Relaxed structures from a DFT study of interstitial C at the Lomer edge dislocation in Si (Fd-3m)

They can include metastable forms and reference structures, such as a clean host or a free molecule. Learned potentials proposed many of the starting structures, and made any amorphous part.

The defect in the dipole's cell (CSi560), relaxed in r2SCAN:
561
Lattice="19.118 -19.3038 -1.9265 19.1181 19.3038 1.9234 0 0 15.3992" pbc="T T T"
Si 19.172 -17.252 -0.004
Si 21.196 -15.872 -0.003
Si 17.358 -15.848 -0.003
Si 15.883 -11.685 -0.003
Si 19.621 -11.743 -0.002
Si 23.464 -11.741 -0.003
Si 12.122 -11.547 0.001
Si 21.548 -10.351 -0.003
Si 25.448 -10.383 -0.002
Si 10.193 -10.279 0
Si 14.048 -10.287 -0.001
Si 17.777 -10.322 -0.002
Si 8.279 -6.462 0
Si 12.124 -6.464 -0.001
Si 15.838 -6.302 -0.001
Si 19.548 -6.189 -0.002
Si 23.415 -6.171 -0.002
Si 27.375 -6.07 -0.002
Si 31.304 -6.08 -0.002
Si 10.202 -5.232 -0.001
Si 6.495 -5.014 -0.001
Si 13.909 -5.017 -0.001
Si 17.595 -4.811 -0.002
Si 21.42 -4.802 -0.002
Si 25.326 -4.761 -0.002
Si 33.345 -4.752 -0.002
Si 29.354 -4.638 -0.002
Si 9.009 -1.238 -0.001
Si 11.393 -1.24 -0.001
Si 26.989 -1.094 -0.002
Si 5.403 -0.761 0
Si 14.996 -0.76 -0.002
Si 1.519 -0.706 0
Si 18.884 -0.689 -0.001
Si 35.858 -0.668 -0.003
Si 22.791 -0.603 -0.001
Si 31.858 -0.558 -0.003
Si 18.835 -18.595 1.923
Si 17.561 -14.491 1.921
Si 21.381 -14.501 1.922
Si 19.518 -13.112 1.922
Si 23.387 -13.144 1.922
Si 15.799 -13.009 1.913
Si 10.197 -9 1.925
Si 14.054 -9.003 1.924
Si 17.785 -8.983 1.922
Si 21.555 -8.958 1.922
Si 29.321 -8.95 1.925
Si 25.453 -8.949 1.924
Si 8.266 -7.735 1.925
Si 12.131 -7.739 1.924
Si 15.9 -7.617 1.923
Si 19.634 -7.561 1.921
Si 23.479 -7.576 1.922
Si 27.387 -7.509 1.927
Si 10.204 -3.986 1.923
Si 6.588 -3.712 1.923
Si 13.82 -3.714 1.923
Si 17.417 -3.45 1.92
Si 21.269 -3.415 1.913
Si 25.219 -3.367 1.927
Si 33.474 -3.356 1.924
Si 8.513 -2.472 1.923
Si 11.894 -2.473 1.924
Si 4.986 -2.094 1.924
Si 15.422 -2.094 1.922
Si 19.232 -2.042 1.918
Si 23.122 -1.992 1.91
Si 35.564 -2.025 1.923
Si 31.577 -1.925 1.934
Si 7.933 1.894 1.924
Si 12.452 1.893 1.924
Si 3.923 2.02 1.924
Si 16.452 2.025 1.924
Si 20.303 2.075 1.925
Si 34.48 2.091 1.917
Si 30.91 2.428 1.881
Si 10.192 3.103 1.924
Si 6.033 3.338 1.924
Si 14.345 3.34 1.924
Si 18.285 3.446 1.925
Si 32.853 3.685 1.898
Si 29.296 4.025 1.927
Si 8.256 7.47 1.924
Si 12.134 7.47 1.924
Si 16.041 7.565 1.925
Si 19.868 7.587 1.929
Si 23.604 7.649 1.927
Si 27.376 7.765 1.924
Si 10.197 8.909 1.924
Si 14.062 8.92 1.925
Si 17.947 8.97 1.926
Si 21.715 9.005 1.925
Si 25.453 9.028 1.925
Si 23.684 13.005 1.923
Si 16.117 13.131 1.925
Si 19.977 13.117 1.924
Si 18.112 14.5 1.924
Si 21.929 14.495 1.924
Si 29.425 -3.255 1.983
Si 23.987 2.216 1.972
Si 27.571 2.563 1.986
Si 22.044 3.56 1.956
Si 25.639 3.785 1.953
Si 27.266 -2.085 2.064
Si 19.186 -17.251 3.848
Si 21.205 -15.87 3.847
Si 17.377 -15.845 3.848
Si 15.882 -11.69 3.841
Si 19.621 -11.743 3.847
Si 23.463 -11.742 3.847
Si 21.549 -10.35 3.847
Si 25.448 -10.383 3.849
Si 14.051 -10.286 3.85
Si 17.775 -10.325 3.844
Si 8.279 -6.459 3.848
Si 12.124 -6.462 3.848
Si 15.839 -6.301 3.846
Si 19.547 -6.187 3.843
Si 23.408 -6.173 3.848
Si 10.202 -5.23 3.848
Si 6.495 -5.011 3.849
Si 13.909 -5.016 3.847
Si 17.594 -4.809 3.845
Si 21.416 -4.796 3.84
Si 9.009 -1.239 3.848
Si 11.392 -1.241 3.849
Si 5.407 -0.762 3.849
Si 14.989 -0.763 3.847
Si 1.53 -0.707 3.849
Si 18.865 -0.704 3.845
Si 22.735 -0.661 3.843
Si 35.889 -0.668 3.847
Si 31.943 -0.553 3.85
Si 26.676 -0.55 3.822
Si 7.543 0.544 3.849
Si 12.851 0.545 3.848
Si 3.596 0.668 3.849
Si 16.796 0.671 3.847
Si 20.67 0.722 3.841
Si 24.525 0.786 3.817
Si 34.076 0.761 3.847
Si 30.482 1.238 3.845
Si 28.107 1.251 3.846
Si 10.193 4.563 3.849
Si 6.162 4.734 3.849
Si 14.22 4.736 3.85
Si 32.982 5.001 3.828
Si 8.228 6.024 3.849
Si 12.156 6.024 3.85
Si 23.613 11.695 3.849
Si 18.29 15.872 3.848
Si 22.117 15.852 3.847
Si 20.304 17.254 3.848
Si 12.127 -11.546 3.853
Si 10.197 -10.277 3.852
Si 27.368 -6.069 3.858
Si 31.312 -6.095 3.874
Si 25.312 -4.758 3.858
Si 33.342 -4.75 3.853
Si 29.367 -4.664 3.897
Si 18.11 4.814 3.852
Si 21.889 4.877 3.881
Si 25.587 5.074 3.87
Si 29.307 5.258 3.858
Si 16.109 6.165 3.851
Si 19.947 6.236 3.866
Si 23.658 6.351 3.862
Si 27.387 6.497 3.854
Si 31.229 6.485 3.852
Si 14.069 10.349 3.852
Si 21.722 10.337 3.851
Si 25.458 10.31 3.85
Si 17.955 10.355 3.853
Si 16.037 11.733 3.852
Si 12.146 11.789 3.856
Si 19.876 11.753 3.85
Si 18.839 -18.593 5.773
Si 17.568 -14.488 5.773
Si 21.385 -14.501 5.773
Si 19.522 -13.11 5.773
Si 23.389 -13.144 5.772
Si 15.816 -12.993 5.774
Si 10.201 -8.995 5.774
Si 14.058 -9 5.773
Si 17.783 -8.987 5.771
Si 21.552 -8.959 5.772
Si 25.449 -8.951 5.775
Si 29.318 -8.95 5.777
Si 8.268 -7.731 5.774
Si 12.135 -7.735 5.773
Si 15.902 -7.614 5.772
Si 19.632 -7.562 5.769
Si 23.475 -7.577 5.774
Si 27.381 -7.51 5.78
Si 10.2 -3.986 5.774
Si 6.587 -3.712 5.774
Si 13.814 -3.716 5.773
Si 17.402 -3.455 5.772
Si 21.23 -3.433 5.771
Si 25.175 -3.344 5.772
Si 33.461 -3.347 5.774
Si 29.324 -3.134 5.773
Si 8.511 -2.471 5.773
Si 11.89 -2.474 5.774
Si 4.986 -2.093 5.774
Si 15.413 -2.095 5.772
Si 19.212 -2.048 5.771
Si 23.07 -2.016 5.769
Si 35.562 -2.02 5.773
Si 27.067 -1.894 5.763
Si 31.564 -1.905 5.775
Si 7.936 1.893 5.774
Si 12.455 1.892 5.773
Si 3.93 2.02 5.774
Si 16.46 2.022 5.773
Si 20.318 2.059 5.771
Si 24.11 2.104 5.762
Si 34.507 2.098 5.77
Si 27.608 2.485 5.773
Si 30.991 2.475 5.769
Si 10.195 3.103 5.773
Si 6.038 3.337 5.773
Si 14.351 3.338 5.774
Si 18.299 3.439 5.772
Si 22.118 3.475 5.772
Si 25.692 3.741 5.772
Si 32.91 3.721 5.769
Si 29.305 3.993 5.771
Si 8.256 7.469 5.775
Si 12.134 7.469 5.776
Si 16.041 7.565 5.777
Si 19.866 7.591 5.788
Si 23.605 7.655 5.784
Si 27.382 7.767 5.779
Si 10.197 8.907 5.777
Si 14.062 8.919 5.778
Si 17.945 8.972 5.782
Si 21.714 9.009 5.779
Si 25.457 9.029 5.777
Si 23.683 13.009 5.772
Si 16.114 13.136 5.775
Si 19.976 13.121 5.773
Si 18.11 14.504 5.774
Si 21.928 14.498 5.773
Si 19.186 -17.251 7.699
Si 21.205 -15.87 7.698
Si 17.377 -15.845 7.699
Si 15.883 -11.687 7.706
Si 19.621 -11.744 7.699
Si 23.462 -11.743 7.698
Si 12.127 -11.545 7.694
Si 21.547 -10.351 7.698
Si 25.446 -10.387 7.698
Si 10.198 -10.277 7.696
Si 14.052 -10.285 7.697
Si 17.776 -10.322 7.702
Si 8.278 -6.46 7.7
Si 12.122 -6.463 7.699
Si 15.835 -6.303 7.699
Si 19.538 -6.194 7.697
Si 23.405 -6.17 7.697
Si 27.356 -6.052 7.697
Si 31.282 -6.057 7.697
Si 10.201 -5.23 7.699
Si 6.494 -5.011 7.699
Si 13.907 -5.016 7.699
Si 17.589 -4.811 7.698
Si 21.404 -4.806 7.697
Si 25.3 -4.745 7.697
Si 33.334 -4.745 7.698
Si 29.32 -4.592 7.697
Si 9.008 -1.239 7.699
Si 11.391 -1.241 7.699
Si 5.408 -0.762 7.7
Si 14.988 -0.763 7.698
Si 1.533 -0.706 7.7
Si 18.862 -0.706 7.698
Si 22.735 -0.665 7.698
Si 35.893 -0.666 7.697
Si 26.669 -0.546 7.697
Si 31.95 -0.548 7.697
Si 7.544 0.545 7.699
Si 12.851 0.544 7.699
Si 3.598 0.668 7.699
Si 16.796 0.67 7.698
Si 20.67 0.716 7.698
Si 24.534 0.777 7.698
Si 34.084 0.765 7.697
Si 30.493 1.244 7.698
Si 28.112 1.253 7.697
Si 10.195 4.561 7.699
Si 6.164 4.733 7.699
Si 14.225 4.733 7.699
Si 18.12 4.807 7.697
Si 21.93 4.827 7.698
Si 25.601 5.039 7.697
Si 33.006 5.023 7.697
Si 29.306 5.24 7.697
Si 8.23 6.022 7.699
Si 12.159 6.021 7.699
Si 16.118 6.159 7.698
Si 19.975 6.206 7.698
Si 23.675 6.329 7.698
Si 27.389 6.482 7.698
Si 31.227 6.476 7.697
Si 14.072 10.343 7.708
Si 21.719 10.346 7.698
Si 25.46 10.316 7.698
Si 17.949 10.365 7.7
Si 16.032 11.738 7.701
Si 23.614 11.699 7.698
Si 12.15 11.778 7.716
Si 19.872 11.759 7.699
Si 18.287 15.873 7.699
Si 22.116 15.852 7.698
Si 20.304 17.255 7.698
Si 18.835 -18.595 9.623
Si 17.561 -14.491 9.626
Si 21.381 -14.501 9.624
Si 19.517 -13.112 9.624
Si 23.386 -13.144 9.623
Si 15.8 -13.008 9.633
Si 10.197 -9 9.623
Si 14.054 -9.002 9.623
Si 17.786 -8.981 9.626
Si 21.553 -8.958 9.623
Si 25.45 -8.95 9.62
Si 29.319 -8.951 9.617
Si 8.265 -7.735 9.623
Si 12.131 -7.738 9.624
Si 15.9 -7.616 9.624
Si 19.634 -7.558 9.626
Si 23.476 -7.576 9.621
Si 27.382 -7.51 9.615
Si 10.2 -3.986 9.624
Si 6.587 -3.712 9.625
Si 13.814 -3.716 9.624
Si 17.402 -3.455 9.624
Si 21.23 -3.433 9.624
Si 25.175 -3.344 9.623
Si 33.461 -3.347 9.621
Si 29.324 -3.134 9.621
Si 8.511 -2.472 9.624
Si 11.89 -2.474 9.624
Si 4.986 -2.093 9.625
Si 15.413 -2.095 9.624
Si 19.212 -2.048 9.625
Si 23.07 -2.016 9.626
Si 35.562 -2.02 9.621
Si 27.067 -1.894 9.631
Si 31.564 -1.905 9.62
Si 7.936 1.893 9.624
Si 12.455 1.892 9.624
Si 3.93 2.02 9.625
Si 16.461 2.021 9.624
Si 20.318 2.059 9.624
Si 24.111 2.104 9.634
Si 34.507 2.098 9.623
Si 27.608 2.485 9.621
Si 30.991 2.475 9.627
Si 10.195 3.102 9.624
Si 6.038 3.337 9.624
Si 14.351 3.338 9.624
Si 18.299 3.439 9.624
Si 22.118 3.475 9.625
Si 25.692 3.741 9.623
Si 32.91 3.721 9.625
Si 29.305 3.993 9.624
Si 8.255 7.467 9.624
Si 12.135 7.466 9.623
Si 16.047 7.557 9.622
Si 19.867 7.59 9.609
Si 23.605 7.655 9.612
Si 27.382 7.767 9.616
Si 10.196 8.903 9.624
Si 14.07 8.906 9.623
Si 17.946 8.971 9.616
Si 21.715 9.008 9.617
Si 25.457 9.029 9.618
Si 23.682 13.009 9.623
Si 16.109 13.139 9.625
Si 19.973 13.122 9.624
Si 18.107 14.504 9.624
Si 21.926 14.498 9.623
Si 19.171 -17.252 11.55
Si 21.195 -15.872 11.548
Si 17.357 -15.848 11.549
Si 19.621 -11.743 11.548
Si 23.463 -11.742 11.547
Si 12.122 -11.547 11.547
Si 21.548 -10.35 11.548
Si 25.447 -10.383 11.546
Si 10.193 -10.279 11.548
Si 14.048 -10.287 11.548
Si 17.777 -10.322 11.549
Si 8.278 -6.462 11.549
Si 12.123 -6.464 11.549
Si 15.837 -6.302 11.55
Si 23.409 -6.172 11.547
Si 27.369 -6.069 11.537
Si 31.313 -6.095 11.521
Si 10.201 -5.231 11.549
Si 6.495 -5.014 11.549
Si 13.908 -5.016 11.549
Si 25.312 -4.757 11.536
Si 33.344 -4.753 11.541
Si 29.368 -4.664 11.498
Si 9.009 -1.239 11.549
Si 11.392 -1.241 11.549
Si 5.407 -0.762 11.55
Si 14.989 -0.763 11.549
Si 1.53 -0.707 11.55
Si 35.889 -0.668 11.547
Si 31.944 -0.553 11.545
Si 7.543 0.544 11.549
Si 12.851 0.544 11.549
Si 3.596 0.667 11.55
Si 16.796 0.671 11.55
Si 34.076 0.761 11.546
Si 28.106 1.251 11.548
Si 10.193 4.562 11.549
Si 6.161 4.733 11.549
Si 14.221 4.734 11.548
Si 18.112 4.812 11.546
Si 21.89 4.877 11.515
Si 25.587 5.074 11.525
Si 29.307 5.258 11.537
Si 8.228 6.022 11.549
Si 12.157 6.021 11.548
Si 16.112 6.161 11.549
Si 19.948 6.236 11.53
Si 23.659 6.351 11.534
Si 27.387 6.497 11.541
Si 31.229 6.486 11.542
Si 14.073 10.342 11.538
Si 21.722 10.338 11.545
Si 25.458 10.31 11.545
Si 17.955 10.355 11.545
Si 16.037 11.732 11.545
Si 23.613 11.695 11.546
Si 12.151 11.778 11.531
Si 19.876 11.753 11.547
Si 18.287 15.873 11.549
Si 22.116 15.852 11.549
Si 20.304 17.255 11.548
Si 15.883 -11.684 11.55
Si 19.547 -6.186 11.552
Si 17.593 -4.809 11.55
Si 21.417 -4.795 11.555
Si 18.865 -0.704 11.551
Si 22.735 -0.661 11.553
Si 26.675 -0.55 11.572
Si 20.67 0.722 11.554
Si 24.525 0.786 11.579
Si 30.482 1.238 11.55
Si 32.983 5.002 11.566
Si 27.266 -2.085 13.331
Si 29.426 -3.255 13.412
Si 23.987 2.216 13.424
Si 27.571 2.563 13.408
Si 22.044 3.56 13.441
Si 25.64 3.784 13.443
Si 18.817 -18.597 13.473
Si 17.56 -14.491 13.473
Si 21.38 -14.501 13.472
Si 19.517 -13.112 13.472
Si 23.386 -13.144 13.472
Si 15.804 -13.002 13.473
Si 10.197 -9 13.474
Si 14.053 -9.003 13.473
Si 17.785 -8.983 13.473
Si 21.555 -8.958 13.473
Si 29.321 -8.95 13.469
Si 25.453 -8.949 13.471
Si 8.264 -7.736 13.474
Si 12.131 -7.738 13.473
Si 15.899 -7.617 13.474
Si 19.634 -7.561 13.474
Si 23.479 -7.576 13.472
Si 27.387 -7.509 13.467
Si 10.203 -3.986 13.474
Si 6.588 -3.713 13.474
Si 13.819 -3.714 13.474
Si 17.417 -3.45 13.475
Si 21.269 -3.415 13.483
Si 25.219 -3.367 13.468
Si 33.475 -3.357 13.47
Si 8.513 -2.473 13.474
Si 11.893 -2.473 13.474
Si 4.987 -2.095 13.474
Si 15.421 -2.094 13.474
Si 19.232 -2.042 13.478
Si 23.121 -1.991 13.486
Si 35.565 -2.025 13.47
Si 31.578 -1.926 13.46
Si 7.933 1.893 13.474
Si 12.452 1.892 13.474
Si 3.923 2.02 13.475
Si 16.452 2.025 13.473
Si 20.304 2.074 13.472
Si 34.479 2.091 13.477
Si 30.91 2.429 13.513
Si 10.192 3.103 13.474
Si 6.033 3.337 13.474
Si 14.345 3.34 13.474
Si 18.287 3.444 13.473
Si 32.853 3.686 13.495
Si 29.296 4.025 13.467
Si 8.256 7.47 13.473
Si 12.134 7.469 13.472
Si 16.041 7.565 13.472
Si 19.868 7.586 13.467
Si 23.604 7.649 13.469
Si 27.376 7.765 13.471
Si 10.197 8.907 13.471
Si 14.062 8.919 13.47
Si 17.947 8.969 13.47
Si 21.715 9.005 13.471
Si 25.453 9.028 13.47
Si 23.683 13.005 13.472
Si 16.117 13.133 13.471
Si 19.977 13.118 13.473
Si 18.112 14.501 13.472
Si 21.928 14.496 13.473
C 26.096 0.386 15.399
Si 7.541 0.544 15.399
Si 12.854 0.545 15.398
Si 3.589 0.667 15.399
Si 16.803 0.675 15.398
Si 20.695 0.738 15.398
Si 34.03 0.756 15.396
Si 24.418 1.042 15.398
Si 30.267 1.15 15.397
Si 27.717 1.384 15.397
Si 10.192 4.563 15.398
Si 6.161 4.734 15.398
Si 14.219 4.737 15.398
Si 18.109 4.815 15.398
Si 21.895 4.87 15.398
Si 32.987 5.014 15.397
Si 25.585 5.052 15.397
Si 29.296 5.261 15.397
Si 8.228 6.024 15.398
Si 12.156 6.024 15.398
Si 16.109 6.166 15.398
Si 19.952 6.231 15.398
Si 23.663 6.343 15.397
Si 27.375 6.493 15.397
Si 31.222 6.485 15.397
Si 14.069 10.349 15.396
Si 21.721 10.336 15.397
Si 25.457 10.308 15.397
Si 17.955 10.355 15.398
Si 16.037 11.733 15.397
Si 23.613 11.694 15.397
Si 12.146 11.788 15.392
Si 19.876 11.752 15.398
Si 18.291 15.87 15.399
Si 22.117 15.85 15.398
Si 20.305 17.253 15.398
